Relaxed surfaces of CdZnO2 (Pmc21)

Miller indices refer to the conventional cell with roughly a = 3.4 Å, b = 12.3 Å, c = 5.2 Å. A slab's termination, or an adsorbate's site, needn't be the most stable one. Unless it was free, the lattice is the bulk crystal's, which may come from another functional.

A (120) slab (16 Cd, 32 O and 16 Zn atoms), relaxed in r2SCAN:
64
Lattice="5.1497 0 0 0 14.1358 0 0 0 24.7095" pbc="T T F"
O 2.906 0.897 7.12
Cd 5.081 0.845 7.278
O 2.905 4.77 7.347
Cd 5.045 4.754 7.422
O 3.154 7.904 7.631
O 3.154 11.117 7.553
Zn 4.986 11.221 7.872
Zn 4.953 8 8.027
Cd 2.619 13.114 8.007
O 0.34 2.764 8.112
Cd 2.615 2.781 8.097
O 0.375 13.033 8.078
Zn 2.561 9.536 8.437
Zn 2.566 6.286 8.487
O 0.599 9.637 8.596
O 0.593 6.382 8.651
O 2.92 13.276 10.246
Cd 0.039 2.926 10.307
O 2.925 2.979 10.327
Cd 0.058 13.247 10.288
O 3.148 6.229 10.424
O 3.16 9.449 10.381
Zn 5.113 6.297 10.548
Zn 5.126 9.566 10.535
O 0.347 1.002 11.276
Cd 2.646 1.026 11.26
O 0.363 11.317 11.268
Cd 2.638 11.375 11.252
Zn 2.563 4.6 11.355
O 0.577 7.946 11.449
Zn 2.56 7.868 11.357
O 0.579 4.695 11.467
O 3.154 7.786 13.242
O 3.152 4.535 13.26
O 2.938 1.164 13.442
Zn 5.135 4.613 13.352
Zn 5.138 7.881 13.354
Cd 0.072 11.454 13.45
O 2.922 11.479 13.434
Cd 0.064 1.106 13.457
Zn 2.551 2.915 14.175
Zn 2.538 6.184 14.162
O 0.585 3.032 14.329
O 0.573 6.251 14.285
O 0.35 9.502 14.382
Cd 2.614 9.555 14.402
Cd 2.633 13.369 14.421
O 0.345 13.341 14.463
O 3.174 2.844 16.113
O 3.167 6.099 16.059
Zn 5.14 6.195 16.222
Zn 5.136 2.945 16.272
Cd 0.04 9.7 16.612
O 2.915 9.717 16.597
O 2.95 13.584 16.631
Zn 2.378 4.481 16.682
Cd 0.044 13.503 16.703
Zn 2.411 1.26 16.837
O 0.58 4.577 17.079
O 0.579 1.364 17.157
Cd 2.47 7.726 17.287
O 0.33 7.711 17.362
Cd 2.506 11.636 17.431
O 0.332 11.584 17.589

A (100) slab (16 Cd, 32 O and 16 Zn atoms), relaxed in r2SCAN with the first 32 atoms held:
64
Lattice="5.1497 0 0 0 12.3706 0 0 0 26.3505" pbc="T T F"
Cd 0.031 2.369 10.61
O 2.918 2.426 10.61
Zn 2.546 4.346 10.61
O 0.552 4.488 10.61
O 3.126 7.883 10.61
Zn 5.121 8.024 10.61
O 0.343 9.944 10.61
Cd 2.605 10.001 10.61
O 0.33 1.049 12.32
Cd 2.621 1.093 12.32
O 3.125 5.183 12.32
Zn 5.104 5.301 12.32
Zn 2.529 7.069 12.32
O 0.55 7.187 12.32
Cd 0.046 11.278 12.32
O 2.905 11.321 12.32
Cd 0.031 2.369 14.03
O 2.918 2.426 14.03
Zn 2.546 4.346 14.03
O 0.552 4.488 14.03
O 3.126 7.883 14.03
Zn 5.121 8.024 14.03
O 0.343 9.944 14.03
Cd 2.605 10.001 14.03
O 0.33 1.049 15.74
Cd 2.621 1.093 15.74
O 3.125 5.183 15.74
Zn 5.104 5.301 15.74
Zn 2.529 7.069 15.74
O 0.55 7.187 15.74
Cd 0.046 11.278 15.74
O 2.905 11.321 15.74
O 2.926 2.34 7.05
O 0.351 10.03 7.05
Cd 5.076 2.415 7.15
Cd 2.501 9.956 7.15
O 0.606 4.404 7.312
O 3.181 7.966 7.312
Zn 2.441 4.076 7.575
Zn 5.016 8.295 7.575
O 0.319 1.069 8.823
Cd 2.612 1.091 8.82
Cd 0.037 11.279 8.82
O 2.894 11.301 8.823
O 3.156 5.2 8.949
Zn 5.125 5.294 8.887
Zn 2.55 7.077 8.887
O 0.581 7.17 8.949
O 0.567 4.338 17.35
O 3.142 8.033 17.35
Zn 2.55 4.204 17.393
Zn 5.125 8.167 17.393
Cd 0.045 2.216 17.62
O 2.928 2.302 17.567
O 0.353 10.069 17.567
Cd 2.62 10.154 17.62
Zn 4.971 5.496 18.712
Zn 2.396 6.875 18.712
O 3.153 5.184 18.97
O 0.578 7.187 18.97
Cd 2.566 0.999 19.261
Cd 5.141 11.372 19.261
O 0.378 1.077 19.42
O 2.953 11.294 19.42

A (110) slab (16 Cd, 32 O and 16 Zn atoms), relaxed in r2SCAN with the first 24 atoms held:
64
Lattice="5.1497 0 0 0 12.8347 0 0 0 27.2016" pbc="T T F"
Cd 0.031 1.828 11.385
O 2.918 1.883 11.4
Zn 2.546 3.734 11.912
O 0.552 3.87 11.949
Cd 0.046 10.87 12.111
O 2.905 10.912 12.122
O 0.33 0.1 12.681
Cd 2.621 0.142 12.693
O 3.126 7.142 12.854
Zn 5.121 7.278 12.892
O 0.343 9.129 13.403
Cd 2.605 9.184 13.419
O 3.125 4.084 13.783
Zn 5.104 4.198 13.814
Zn 2.529 5.902 14.286
O 0.55 6.016 14.317
Cd 0.031 0.916 14.681
O 2.918 0.972 14.697
Zn 2.546 2.822 15.208
O 0.552 2.959 15.246
Cd 0.046 9.959 15.407
O 2.905 10.001 15.419
O 0.33 12.023 15.978
Cd 2.621 12.065 15.989
O 3.144 5.972 7.385
Zn 4.949 6.239 7.713
O 2.905 2.823 7.94
O 0.568 7.928 7.917
Cd 5.049 2.842 8.029
Zn 2.37 7.509 8.1
Zn 2.548 4.573 8.616
O 0.57 4.77 8.717
O 2.92 11.95 8.683
Cd 5.102 11.932 8.809
O 0.341 1.151 9.278
Cd 2.619 1.158 9.282
O 3.131 8.193 9.746
Zn 5.107 8.343 9.725
O 0.348 10.221 10.041
Cd 2.608 10.305 10.007
O 3.119 5.012 10.51
Zn 5.089 5.127 10.578
Zn 2.52 6.819 11.034
O 0.544 6.955 11.035
O 3.122 6.343 16.113
Zn 5.109 6.486 16.127
O 0.324 8.281 16.837
Cd 2.598 8.35 16.849
O 3.147 3.224 17.026
Zn 5.117 3.292 17.106
Zn 2.537 5.048 17.509
O 0.568 5.138 17.477
Zn 2.413 1.794 18.041
Cd 0.042 12.717 18.126
O 2.937 12.792 18.097
O 0.567 1.945 18.312
Cd 0.033 8.981 18.974
O 2.896 8.97 18.967
Zn 5.01 5.783 19.125
O 3.177 5.377 19.288
Cd 2.515 11.047 19.287
O 0.335 11.044 19.434
Cd 2.474 7.167 20.134
O 0.331 7.22 20.235

A (010) slab (4 Cd, 8 O and 4 Zn atoms), relaxed in r2SCAN:
16
Lattice="3.4201 0 0 0 5.1497 0 0 0 24.9827" pbc="T T F"
O 0 0.555 7.378
Zn 0 2.409 7.509
O 1.71 3.152 7.979
Zn 1.71 0 8.071
O 1.71 0.354 10.059
Cd 1.71 2.611 10.156
Cd 0 0.068 11.382
O 0 2.929 11.448
O 0 0.354 13.534
Cd 0 2.642 13.601
Cd 1.71 0.036 14.827
O 1.71 2.929 14.924
Zn 1.71 2.575 16.912
O 1.71 0.577 17.003
Zn 0 4.984 17.474
O 0 3.13 17.605

A (100) slab (32 Cd, 64 O and 32 Zn atoms), relaxed in r2SCAN:
128
Lattice="5.1497 0 0 0 24.7412 0 0 0 28.0606" pbc="T T F"
O 2.931 14.826 6.819
O 0.356 22.286 6.819
Cd 5.08 14.892 6.883
Cd 2.505 22.22 6.883
O 0.634 16.823 7.305
O 3.209 20.288 7.305
Zn 2.473 16.489 7.567
Zn 5.048 20.623 7.567
O 0.341 13.415 8.446
Cd 2.632 13.401 8.43
Cd 0.058 23.711 8.43
O 2.916 23.697 8.446
O 0.364 1.026 8.874
O 2.939 11.345 8.874
Zn 5.141 17.669 8.903
Zn 2.566 19.443 8.903
Cd 2.561 0.988 9.008
Cd 5.136 11.382 9.008
O 3.173 17.571 8.969
O 0.598 19.541 8.969
O 3.149 5.181 9.265
O 0.574 7.189 9.265
Zn 4.962 5.504 9.544
Zn 2.387 6.866 9.544
Cd 0.041 14.653 10.27
O 2.915 14.719 10.289
O 0.34 22.392 10.289
Cd 2.616 22.459 10.27
Cd 0.039 2.249 10.602
Cd 2.614 10.122 10.602
Zn 2.554 16.62 10.611
O 0.571 16.753 10.575
O 3.146 20.358 10.575
Zn 5.129 20.492 10.611
O 2.918 2.312 10.652
O 0.343 10.059 10.652
Zn 2.542 4.217 10.848
Zn 5.117 8.153 10.848
O 0.562 4.358 10.909
O 3.137 8.013 10.909
Cd 2.638 13.445 12.04
Cd 0.063 23.667 12.04
O 0.328 13.405 12.053
O 2.903 23.707 12.053
O 3.137 17.563 12.23
Zn 5.116 17.657 12.205
O 0.562 19.549 12.23
Zn 2.541 19.455 12.205
O 0.326 1.044 12.447
O 2.901 11.326 12.447
Cd 2.627 1.079 12.482
O 3.124 5.183 12.507
O 0.549 7.188 12.507
Cd 0.053 11.292 12.482
Zn 5.105 5.288 12.558
Zn 2.531 7.083 12.558
Cd 0.045 14.656 13.835
O 2.917 14.728 13.842
O 0.342 22.384 13.842
Cd 2.62 22.455 13.835
Zn 2.548 16.654 13.886
O 0.562 16.781 13.866
O 3.137 20.331 13.866
Zn 5.123 20.458 13.886
Cd 0.045 2.286 14.225
O 2.917 2.357 14.219
Zn 2.548 4.283 14.174
O 0.562 4.411 14.195
O 3.137 7.96 14.195
Zn 5.123 8.087 14.174
O 0.342 10.013 14.219
Cd 2.62 10.085 14.225
Zn 5.105 17.658 15.503
Zn 2.531 19.453 15.503
O 0.326 13.415 15.614
Cd 2.627 13.449 15.579
O 3.124 17.553 15.553
O 0.549 19.559 15.553
Cd 0.053 23.662 15.579
O 2.901 23.697 15.614
O 3.137 5.192 15.831
O 0.562 7.179 15.831
Zn 5.116 5.286 15.855
Zn 2.541 7.084 15.855
O 0.328 1.034 16.008
Cd 2.638 1.074 16.021
Cd 0.063 11.296 16.021
O 2.903 11.337 16.008
Zn 2.542 16.588 17.212
O 0.562 16.728 17.152
O 3.137 20.383 17.152
Zn 5.117 20.524 17.212
Zn 2.554 4.25 17.45
Zn 5.129 8.121 17.45
O 2.918 14.683 17.408
O 0.343 22.429 17.408
O 0.571 4.383 17.486
O 3.146 7.988 17.486
Cd 0.039 14.62 17.459
Cd 2.614 22.492 17.459
Cd 0.041 2.283 17.79
O 2.915 2.349 17.771
O 0.34 10.022 17.771
Cd 2.616 10.088 17.79
Zn 4.962 17.875 18.517
Zn 2.387 19.237 18.517
O 3.149 17.552 18.796
O 0.574 19.56 18.796
O 3.173 5.2 19.091
O 0.598 7.17 19.091
Cd 2.561 13.359 19.053
Cd 5.136 23.753 19.053
Zn 5.141 5.298 19.158
Zn 2.566 7.073 19.158
O 0.364 13.396 19.187
O 2.939 23.715 19.187
O 0.341 1.044 19.614
Cd 2.632 1.03 19.631
Cd 0.058 11.341 19.631
O 2.916 11.326 19.614
Zn 2.473 4.119 20.493
Zn 5.048 8.252 20.493
O 0.634 4.453 20.756
O 3.209 7.918 20.756
O 2.931 2.455 21.242
Cd 5.08 2.521 21.178
Cd 2.505 9.85 21.178
O 0.356 9.916 21.242
